Relaxed surfaces of AlTe4Ta4Cs (Immm)

Miller indices refer to the conventional cell with roughly a = 11.9 Å, b = 20.0 Å, c = 4.8 Å. A slab's termination, or an adsorbate's site, needn't be the most stable one. Unless it was free, the lattice is the bulk crystal's, which may come from another functional.

A (110) slab (4 Al, 4 Cs, 16 Ta and 16 Te atoms), relaxed in r2SCAN+rVV10:
40
Lattice="4.8502 0 0 2.4251 11.6839 0 0 0 34.358" pbc="T T F"
Te 4.85 4.778 8.229
Te 2.425 7.759 8.672
Cs 2.425 11.426 8.919
Ta 2.425 5.153 9.791
Te 2.425 2.32 9.984
Ta 4.85 6.939 10.097
Ta 4.85 3.702 10.867
Te 4.85 9.606 11.208
Ta 2.425 7.964 11.538
Al 1.212 5.689 12.081
Al 3.638 5.689 12.081
Ta 2.425 3.406 12.62
Te 4.85 1.774 12.988
Ta 4.85 7.681 13.317
Ta 4.85 4.45 14.078
Te 2.425 9.053 14.168
Ta 2.425 6.223 14.359
Te 2.425 3.605 15.466
Cs 4.85 11.571 15.528
Te 4.85 6.625 15.971
Te 2.425 10.283 18.387
Cs 2.425 5.338 18.83
Te 2.425 1.619 18.892
Ta 4.85 10.686 19.999
Te 4.85 7.855 20.19
Ta 4.85 0.775 20.28
Ta 2.425 9.228 21.041
Te 4.85 3.451 21.37
Ta 2.425 1.819 21.738
Al 3.637 11.219 22.277
Al 6.063 11.219 22.277
Ta 4.85 8.945 22.82
Te 2.425 7.303 23.15
Ta 4.85 1.523 23.491
Ta 2.425 9.969 24.26
Te 2.425 2.905 24.374
Ta 2.425 0.071 24.567
Cs 4.85 5.482 25.439
Te 4.85 9.15 25.686
Te 4.85 0.446 26.129

A (010) slab (4 Al, 4 Cs, 16 Ta and 16 Te atoms), relaxed in r2SCAN+rVV10:
40
Lattice="4.8502 0 0 0 11.888 0 0 0 34.3745" pbc="T T F"
Te 0 0 8.182
Cs 0 5.944 9.001
Te 2.425 2.833 9.323
Te 2.425 9.055 9.323
Ta 2.425 0 9.791
Ta 0 1.653 10.503
Ta 0 10.235 10.503
Al 1.213 0 12.151
Al 3.638 0 12.151
Ta 2.425 2.348 12.155
Te 0 3.976 12.166
Te 0 7.911 12.166
Ta 2.425 9.54 12.155
Ta 0 1.657 13.816
Ta 0 10.231 13.816
Ta 2.425 0 14.49
Te 2.425 2.813 15
Te 2.425 9.075 15
Cs 0 5.944 15.377
Te 0 0 16.126
Te 2.425 5.944 18.248
Cs 2.425 0 18.998
Te 0 3.131 19.374
Te 0 8.757 19.374
Ta 0 5.944 19.884
Ta 2.425 4.287 20.559
Ta 2.425 7.601 20.559
Te 2.425 1.967 22.208
Ta 0 3.596 22.219
Al 1.213 5.944 22.224
Al 3.638 5.944 22.224
Ta 0 8.292 22.219
Te 2.425 9.92 22.208
Ta 2.425 4.291 23.872
Ta 2.425 7.597 23.872
Ta 0 5.944 24.584
Te 0 3.111 25.052
Te 0 8.777 25.052
Cs 2.425 0 25.374
Te 2.425 5.944 26.192

A (130) slab (4 Al, 4 Cs, 16 Ta and 16 Te atoms), relaxed in r2SCAN+rVV10 with the first 16 atoms held:
40
Lattice="4.8502 0 0 2.4251 20.4734 0 0 0 29.9441" pbc="T T F"
Ta 2.425 2.02 12.68
Te 4.85 3.615 13.146
Ta 2.425 18.197 13.203
Te 2.425 10.939 14.031
Te 4.85 16.777 14.004
Ta 4.85 0.914 14.088
Ta 4.85 19.61 14.306
Te 4.85 7.935 14.437
Te 2.425 1.715 15.508
Ta 4.85 10.513 15.638
Ta 2.425 8.735 15.856
Te 4.85 13.346 15.94
Te 2.425 19.184 15.913
Ta 2.425 11.926 16.741
Te 2.425 6.034 16.798
Ta 4.85 7.63 17.265
Te 4.85 0.816 8.241
Te 4.85 18.271 8.596
Ta 2.425 0.386 9.78
Ta 2.425 19.062 10.005
Te 2.425 3.222 10.072
Ta 4.85 1.809 10.907
Te 2.425 16.361 10.993
Ta 4.85 17.986 11.424
Al 3.638 20.237 12.039
Al 6.062 20.237 12.039
Cs 2.425 6.312 12.125
Cs 4.85 13.536 12.229
Cs 4.85 16.587 17.715
Cs 4.85 3.338 17.819
Al 1.212 9.886 17.905
Al 3.638 9.886 17.905
Ta 4.85 12.137 18.52
Ta 2.425 7.84 19.037
Te 2.425 13.761 18.951
Te 4.85 6.428 19.872
Ta 2.425 11.061 19.939
Ta 4.85 9.263 20.164
Te 4.85 11.852 21.348
Te 2.425 8.833 21.703

A (101) slab (6 Al, 6 Cs, 24 Ta and 24 Te atoms), relaxed in r2SCAN+rVV10 with the first 25 atoms held:
60
Lattice="11.9329 0 0 -5.0256 10.823 0 0 0 30.2312" pbc="T T F"
Te 2.956 4.632 12.681
Ta 6.596 10.336 12.822
Te 9.458 1.412 13
Te -2.703 9.173 13
Al 5.182 8.12 13.06
Ta 5.506 5.552 13.557
Ta 2.717 7.332 13.557
Te 8.281 5.599 14.182
Te 1.591 9.869 14.182
Ta 7.155 8.136 14.808
Ta 4.366 9.916 14.808
Al 4.689 7.348 15.305
Te 5.439 3.233 15.364
Te 0.642 6.295 15.364
Ta 3.275 5.132 15.542
Te 0.008 0.013 15.684
Cs 10.214 3.278 16.428
Ta 6.414 5.704 16.428
Ta 2.472 8.22 16.428
Cs -1.328 10.645 16.428
Te 1.97 3.088 17.172
Ta 5.611 8.791 17.313
Te 8.244 7.629 17.491
Te 3.447 10.69 17.491
Al 4.197 6.576 17.55
Te 4.114 6.446 7.893
Te 7.869 0.582 9.317
Ta 6.419 6.926 9.293
Te -2.786 7.382 9.317
Ta 3.578 8.739 9.293
Ta 10.335 0.576 10.54
Te 0.984 1.541 10.511
Ta -3.83 9.616 10.54
Al 5.699 8.93 10.653
Te 6.441 4.706 10.911
Te 1.556 7.823 10.911
Ta 4.279 6.705 11.076
Cs 4.789 1.372 11.742
Cs -0.772 4.921 11.742
Ta 7.355 7.264 11.927
Ta 3.491 9.731 11.927
Ta 4.512 3.996 18.048
Ta 1.724 5.775 18.048
Te 7.268 4.045 18.705
Te 0.608 8.295 18.705
Ta 6.158 6.579 19.313
Ta 3.374 8.356 19.313
Te 4.418 1.706 19.847
Te -0.313 4.725 19.847
Al 3.7 5.798 19.761
Ta 2.337 3.663 19.963
Te 5.918 9.273 20.236
Ta 5.351 4.206 20.83
Ta 1.561 6.624 20.83
Cs 8.99 1.62 21.017
Cs -2.316 8.836 21.017
Ta 4.578 7.173 21.706
Te 7.17 6.038 21.974
Te 2.456 9.046 21.974
Al 3.161 4.954 22.149

A (231) slab (8 Al, 8 Cs, 32 Ta and 32 Te atoms), relaxed in r2SCAN+rVV10 with the first 46 atoms held:
80
Lattice="11.9329 0 0 -3.9502 14.8263 0 0 0 32.9898" pbc="T T F"
Ta 0.738 11.044 12.669
Ta 5.176 9.572 12.877
Ta 2.282 13.594 13.119
Ta 5.421 12.551 13.269
Al 3.204 11.167 13.593
Te 5.913 1.577 13.859
Te 1.468 6.067 14.078
Te 7.288 14.635 14.112
Ta 8.463 0.397 14.33
Cs 2.224 2.173 14.343
Te -0.351 13.271 14.25
Cs 8.626 7.052 14.481
Ta 2.387 8.829 14.495
Te 7.251 10.781 14.574
Te 9.382 3.159 14.747
Te -0.388 9.417 14.713
Te 4.937 7.649 14.965
Al 3.696 12.885 15.232
Ta 1.479 11.501 15.555
Ta 4.618 10.458 15.705
Ta 1.724 14.48 15.947
Ta 6.162 13.008 16.155
Ta 7.218 2.204 16.398
Ta 10.357 1.161 16.547
Al 4.189 14.603 16.871
Te 6.899 5.013 17.138
Te 0.29 3.245 17.39
Te 2.454 9.503 17.356
Te 4.585 1.881 17.528
Ta 9.449 3.833 17.608
Cs 3.21 5.609 17.622
Cs -2.321 10.488 17.759
Ta 3.373 12.265 17.773
Te -3.696 14.217 17.852
Te -1.565 6.595 18.025
Te 0.598 12.853 17.991
Te 5.923 11.085 18.243
Al 8.632 1.495 18.51
Ta 6.415 0.111 18.834
Ta 5.603 13.894 18.983
Ta 6.659 3.09 19.226
Ta 11.098 1.618 19.434
Ta 8.204 5.64 19.676
Ta -0.59 4.597 19.826
Al 9.125 3.213 20.149
Te 7.885 8.449 20.416
Te 3.4 10.999 8.264
Ta 1.332 10.151 9.954
Ta 4.399 9.128 10.092
Al 2.185 7.613 10.259
Te 0.994 12.936 10.536
Te 6.279 11.139 10.79
Te -1.276 9.758 10.986
Ta 3.526 11.775 11.063
Cs -2.674 13.265 11.119
Te 6.173 7.321 11.331
Te 4.43 14.547 11.498
Al 2.717 9.459 11.973
Ta 0.579 8.127 12.336
Ta 3.605 7.124 12.481
Te 3.445 12.958 20.643
Ta -1.572 7.117 20.687
Te 5.498 5.289 20.824
Cs 4.151 9.217 20.897
Cs -1.371 14.08 20.905
Te 1.165 6.876 21.039
Ta 8.322 0.886 21.054
Te 1.296 2.817 21.167
Te 5.556 1.493 21.352
Te 6.908 14.503 21.556
Al 9.663 5.039 21.871
Ta 7.481 3.589 22.106
Ta 10.53 2.507 22.175
Ta 7.581 6.388 22.286
Ta 0.094 4.872 22.638
Te 8.489 1.546 23.968
Cs 3.738 3.624 24.063
Ta 9.424 4.137 24.204
Te 7.014 5.371 24.775
Te -0.017 4.4 25.319

A (120) slab (6 Al, 6 Cs, 24 Ta and 24 Te atoms), relaxed in r2SCAN+rVV10 with the first 34 atoms held:
60
Lattice="4.8502 0 0 0 31.1453 0 0 0 32.0407" pbc="T T F"
Te 0 5.947 12.534
Te 0 10.432 12.991
Te 0 16.029 13.453
Cs 2.425 26.493 13.568
Ta 0 0.171 13.695
Ta 0 13.19 13.688
Ta 0 3.47 13.966
Ta 2.425 11.485 14.235
Ta 2.425 1.765 14.513
Ta 2.425 14.784 14.506
Cs 0 19.608 14.633
Te 2.425 30.071 14.748
Te 2.425 4.523 15.21
Te 2.425 9.008 15.667
Ta 0 10.663 15.826
Te 0 24.342 15.869
Al 1.213 12.995 16.02
Al 3.638 12.995 16.02
Te 0 1.648 16.172
Ta 0 15.327 16.214
Te 2.425 16.982 16.374
Te 2.425 21.467 16.831
Te 2.425 27.064 17.293
Cs 0 6.382 17.407
Ta 2.425 11.206 17.534
Ta 2.425 24.225 17.528
Ta 2.425 14.505 17.805
Ta 0 22.52 18.075
Ta 0 25.819 18.346
Ta 0 12.8 18.353
Cs 2.425 30.643 18.473
Te 0 9.961 18.588
Te 0 15.558 19.049
Te 0 20.043 19.506
Te 0 2.273 8.24
Te 2.425 30.522 9.156
Te 2.425 4.983 9.58
Ta 2.425 2.142 9.832
Ta 0 0.418 10.393
Ta 0 3.751 10.671
Cs 2.425 8.437 10.983
Te 0 29.095 11.871
Ta 2.425 30.775 11.987
Te 2.425 13.321 12.058
Al 1.213 1.956 12.169
Al 3.637 1.956 12.169
Ta 2.425 4.294 12.361
Ta 2.425 21.696 19.679
Al 1.213 24.034 19.872
Al 3.637 24.034 19.872
Te 2.425 12.669 19.983
Ta 2.425 26.361 20.054
Te 0 28.04 20.169
Cs 2.425 17.553 21.057
Ta 0 22.239 21.37
Ta 0 25.571 21.648
Ta 2.425 23.848 22.209
Te 2.425 21.007 22.461
Te 2.425 26.614 22.885
Te 0 23.717 23.801

A (121) slab (6 Al, 6 Cs, 24 Ta and 24 Te atoms), relaxed in r2SCAN+rVV10 with the first 26 atoms held:
60
Lattice="11.9329 0 0 -4.9359 11.8527 0 0 0 30.3806" pbc="T T F"
Cs 7.64 1.19 13.112
Al 2.218 5.389 13.397
Ta 4.435 6.809 13.469
Ta 1.401 2.893 13.617
Ta 1.297 7.853 13.613
Te 3.951 1.629 13.743
Te -1.373 3.398 13.989
Te 6.265 4.747 14.233
Te -1.337 7.229 14.611
Te 6.302 8.579 14.855
Te 0.977 10.348 15.101
Ta 3.632 4.123 15.231
Ta 3.527 9.083 15.227
Ta 0.493 5.167 15.375
Al 2.711 6.587 15.447
Cs -2.712 10.787 15.732
Ta 5.176 6.45 16.369
Te 4.446 11.622 16.391
Te 1.468 2.749 16.553
Ta 0.738 7.922 16.576
Cs 8.626 3.585 17.213
Al 3.204 7.785 17.497
Ta 5.421 9.204 17.569
Ta 2.387 5.288 17.718
Ta 2.282 10.248 17.714
Te 4.937 4.024 17.843
Te 2.426 6.737 8.247
Al 1.203 2.92 9.209
Ta 3.415 4.416 9.477
Ta 0.351 5.434 9.625
Te 5.199 2.337 10.165
Te 9.665 4.806 10.518
Te 5.3 6.146 10.727
Te 0.014 7.947 10.971
Ta 2.542 6.684 11.126
Ta 2.629 1.827 11.2
Ta -0.415 2.846 11.337
Al 1.731 4.202 11.367
Cs 8.247 8.336 11.546
Ta 4.181 4.045 12.273
Te 3.457 9.235 12.323
Te 0.495 0.39 12.443
Ta -0.246 5.521 12.475
Te -0.398 5.803 18.128
Te 7.315 7.119 18.277
Te -0.395 9.681 18.705
Ta 4.415 11.408 19.14
Ta 4.613 6.56 19.305
Te 7.179 11.098 19.322
Ta 1.532 7.61 19.468
Al 3.748 9.068 19.672
Cs 3.305 1.414 19.842
Te 7.305 1.098 20.136
Ta 6.161 8.7 20.235
Ta 1.71 10.293 20.448
Te 2.444 5.098 20.642
Cs -2.197 6.613 21.348
Ta 3.358 7.51 21.61
Te 5.953 6.855 22.272
Te 0.926 8.521 22.428

A (211) slab (6 Al, 6 Cs, 24 Ta and 24 Te atoms), relaxed in r2SCAN+rVV10 with the first 30 atoms held:
60
Lattice="11.9329 0 0 4.0399 13.1577 0 0 0 30.3573" pbc="T T F"
Te 9.458 1.335 12.735
Ta 8.301 8.879 12.7
Te 5.668 7.725 12.929
Cs 15.24 10.923 12.899
Te 6.617 3.963 13.038
Ta 12.181 5.805 13.034
Al 9.715 6.715 13.233
Te 6.996 11.357 13.533
Ta 9.391 4.131 13.642
Ta 11.44 8.644 13.727
Ta 7.498 6.279 14.586
Ta 9.546 10.791 14.671
Te 11.941 3.566 14.779
Al 9.222 8.208 15.08
Ta 6.757 9.118 15.279
Te 12.32 10.96 15.275
Cs 3.697 3.999 15.414
Te 13.27 7.198 15.384
Te 5.439 0.43 15.578
Ta 10.636 6.044 15.613
Te 8.473 4.32 16.429
Ta 7.315 11.863 16.394
Cs 10.214 0.75 16.593
Te 4.682 10.71 16.623
Te 5.631 6.947 16.732
Ta 11.195 8.789 16.728
Al 8.729 9.7 16.927
Te 1.97 1.184 17.227
Ta 8.406 7.116 17.336
Ta 10.454 11.628 17.421
Te 11.444 7.528 8.245
Ta 9.336 5.862 9.121
Te 6.765 4.646 9.251
Cs 4.3 7.316 9.262
Al 10.738 3.613 9.469
Te 8.003 8.323 9.791
Ta 12.34 5.633 10.127
Ta 8.557 3.357 10.982
Ta 10.54 7.787 10.965
Al 10.205 5.231 11.418
Cs 4.815 0.926 11.612
Ta 7.749 6.111 11.577
Te 13.309 7.943 11.553
Te 2.287 4.19 11.704
Te 10.457 10.605 11.894
Ta 11.563 3.152 11.962
Ta 4.541 0.485 18.159
Ta 6.565 9.308 18.293
Te 10.964 6.532 18.492
Ta 5.845 11.996 18.764
Al 8.244 11.285 18.909
Te 12.368 10.182 19.043
Cs 2.768 7.328 19.191
Te 7.014 0.947 19.301
Ta 9.66 9.055 19.256
Te 7.528 7.244 20.116
Ta 10.359 11.607 20.244
Te 4.808 10.343 20.718
Ta 7.524 9.873 20.88
Te 9.801 10 22.386

A (031) slab (6 Al, 6 Cs, 24 Ta and 24 Te atoms), relaxed in r2SCAN+rVV10 with the first 25 atoms held:
60
Lattice="11.888 0 0 -5.944 12.4143 0 0 0 30.1979" pbc="T T F"
Cs 0 1.559 12.563
Te 0 5.312 12.841
Ta 4.289 0.296 13.476
Ta 7.599 0.296 13.476
Al 0 10.659 13.463
Ta 0 8.054 13.851
Te -2.816 7.643 14.148
Te 2.816 7.643 14.148
Te -3.974 11.37 14.445
Te 3.974 11.37 14.445
Te 3.128 2.682 14.743
Te 8.76 2.682 14.743
Ta 5.944 2.272 15.04
Ta -1.655 10.029 15.415
Ta 1.655 10.029 15.415
Al 0 12.081 15.428
Te 5.944 5.013 16.05
Cs 5.944 8.767 16.328
Ta 3.6 0.377 16.41
Ta 8.288 0.377 16.41
Cs 0 4.401 16.493
Te 0 8.155 16.771
Al 5.944 1.088 17.393
Ta 4.289 3.139 17.406
Ta 7.599 3.139 17.406
Te 0 11.213 7.876
Ta -1.674 10.078 9.708
Ta 1.674 10.078 9.708
Te -3.659 8.216 10.08
Te 3.659 8.216 10.08
Te -2.852 12.289 10.823
Te 2.852 12.289 10.823
Ta 0 11.826 11.157
Al 0 9.164 11.358
Ta -1.63 7.292 11.699
Ta 1.63 7.292 11.699
Te 5.944 2.183 12.093
Cs 5.944 5.998 12.306
Ta -2.293 9.935 12.466
Ta 2.293 9.935 12.466
Ta 0 10.899 17.801
Te -2.836 10.474 18.065
Te 2.836 10.474 18.065
Te 1.976 1.822 18.409
Te 9.912 1.822 18.409
Te 3.161 5.501 18.679
Te 8.727 5.501 18.679
Ta 5.944 4.996 18.936
Al 5.944 2.494 19.332
Ta 4.291 0.468 19.352
Ta 7.597 0.468 19.352
Ta 3.687 3.175 20.267
Ta 8.201 3.175 20.267
Cs 0 7.218 20.359
Cs 5.944 11.731 20.473
Te 0 11.03 20.747
Al 5.944 4.019 21.418
Ta 5.944 1.353 21.599
Te 3.165 0.984 21.97
Te 8.723 0.984 21.97

A (011) slab (6 Al, 6 Cs, 24 Ta and 24 Te atoms), relaxed in r2SCAN+rVV10 with the first 20 atoms held:
60
Lattice="11.888 0 0 -5.944 10.3472 0 0 0 30.0135" pbc="T T F"
Al 0 0.853 12.905
Te 0 4.994 13.154
Cs 5.944 4.26 13.331
Ta 1.655 2.745 13.696
Ta 10.233 2.745 13.696
Te 3.974 1.137 14.084
Te 7.914 1.137 14.084
Ta -4.289 9.875 14.472
Ta 4.289 9.875 14.472
Cs 0 8.361 14.837
Te 5.944 7.627 15.014
Al 0 1.421 15.263
Te 2.816 4.471 15.775
Te 9.072 4.471 15.775
Ta 0 3.978 15.893
Ta 2.344 1.705 16.441
Ta 9.544 1.705 16.441
Ta 5.944 9.779 16.99
Te -3.128 9.286 17.108
Te 3.128 9.286 17.108
Al 5.944 10.024 8.06
Te 0 3.814 8.412
Cs 5.944 3.08 8.72
Ta 1.577 1.573 9.068
Ta 10.311 1.573 9.068
Te -2.034 10.342 9.348
Te 2.034 10.342 9.348
Ta -4.353 8.811 9.822
Ta 4.353 8.811 9.822
Cs 0 7.21 10.112
Te 5.944 6.52 10.264
Al 0 0.287 10.579
Te 2.805 3.309 11.013
Te 9.083 3.309 11.013
Ta 0 2.835 11.157
Ta 2.346 0.563 11.715
Ta 9.542 0.563 11.715
Te -3.138 8.144 12.342
Te 3.138 8.144 12.342
Ta 5.944 8.635 12.261
Al 0 1.99 17.632
Te 0 6.192 17.815
Cs 5.944 5.431 18.147
Ta -1.621 3.858 18.415
Ta 1.621 3.858 18.415
Te 4.032 2.242 18.74
Te 7.856 2.242 18.74
Ta 1.625 0.699 19.189
Ta 10.263 0.699 19.189
Te 5.944 8.705 19.724
Cs 0 9.464 20.063
Al 0 2.602 20.163
Ta 0 5.108 20.331
Ta 2.403 2.809 20.886
Ta 9.485 2.809 20.886
Te -2.674 5.568 20.858
Te 2.674 5.568 20.858
Ta 0 0.45 21.469
Te 2.679 0.358 22.137
Te 9.209 0.358 22.137

A (141) slab (8 Al, 8 Cs, 32 Ta and 32 Te atoms), relaxed in r2SCAN+rVV10 with the first 50 atoms held:
80
Lattice="12.8393 0 0 2.7552 13.4853 0 0 0 33.4356" pbc="T T F"
Ta 6.426 12.213 12.671
Cs 1.839 5.081 13.018
Te 9.034 13.3 13.127
Ta 5.81 7.323 13.189
Te 2.755 1.439 13.261
Al 6.885 9.721 13.391
Te 10.866 6.064 13.567
Ta 4.256 9.879 13.568
Te 11.022 9.973 13.673
Ta 8.875 8.155 14.122
Ta 3.978 12.782 14.335
Te 14.67 10.964 14.783
Te 12.071 1.388 14.89
Ta 8.597 11.059 14.889
Al 5.968 11.217 15.066
Te 7.343 6.014 15.196
Ta 4.288 0.13 15.268
Te 3.819 7.638 15.33
Cs 8.259 2.371 15.439
Ta 6.426 8.725 15.786
Ta 1.839 1.719 16.021
Cs 12.846 8.072 16.368
Te 4.446 2.805 16.476
Ta 3.978 10.314 16.539
Te 0.923 4.43 16.61
Al 5.052 12.712 16.741
Te 9.034 9.055 16.917
Ta 15.263 12.87 16.918
Te 9.19 12.964 17.023
Ta 7.043 11.147 17.472
Ta 12.23 2.288 17.685
Te 10.082 0.47 18.133
Ta 4.009 0.564 18.239
Te 10.239 4.379 18.239
Al 1.381 0.722 18.416
Te 5.51 9.005 18.546
Ta 2.456 3.121 18.617
Te 14.826 10.629 18.68
Cs 6.426 5.362 18.788
Ta 4.594 11.716 19.136
Ta 12.846 4.71 19.371
Cs 11.014 11.064 19.718
Te 2.614 5.796 19.826
Ta 14.985 13.305 19.889
Te 11.93 7.421 19.96
Al 0.465 2.218 20.09
Ta 10.676 2.376 20.267
Te 7.201 12.046 20.267
Te 4.603 2.47 20.373
Ta 2.456 0.652 20.821
Te 5.723 8.776 8.257
Ta 8.211 9.236 9.429
Te 10.839 10.181 9.808
Te 7.361 11.898 9.896
Al 8.777 6.637 9.981
Ta 6.114 6.922 10.331
Ta 5.822 9.771 10.999
Te 3.669 7.961 11.397
Ta 10.338 8.087 11.624
Te 3.824 11.871 11.562
Al 7.795 8.227 11.733
Cs 12.901 12.71 11.841
Ta 8.869 10.599 11.93
Te 5.715 4.663 11.987
Ta 8.237 5.839 12.479
Ta 10.466 5.165 20.874
Ta 2.131 3.538 21.525
Al 12.317 3.808 21.839
Ta 13.52 5.985 21.84
Te 10.142 0.159 22.035
Te 3.644 12.052 21.975
Cs 4.274 8.367 22.163
Te 8.247 4.329 22.311
Ta 12.819 1.311 22.46
Ta 10.384 2.756 23.034
Cs 6.377 0.823 23.073
Te 2.643 1.651 23.644
Ta 0.772 3.677 23.984
Te 1.75 6.21 24.353
Te 11.744 2.164 25.323
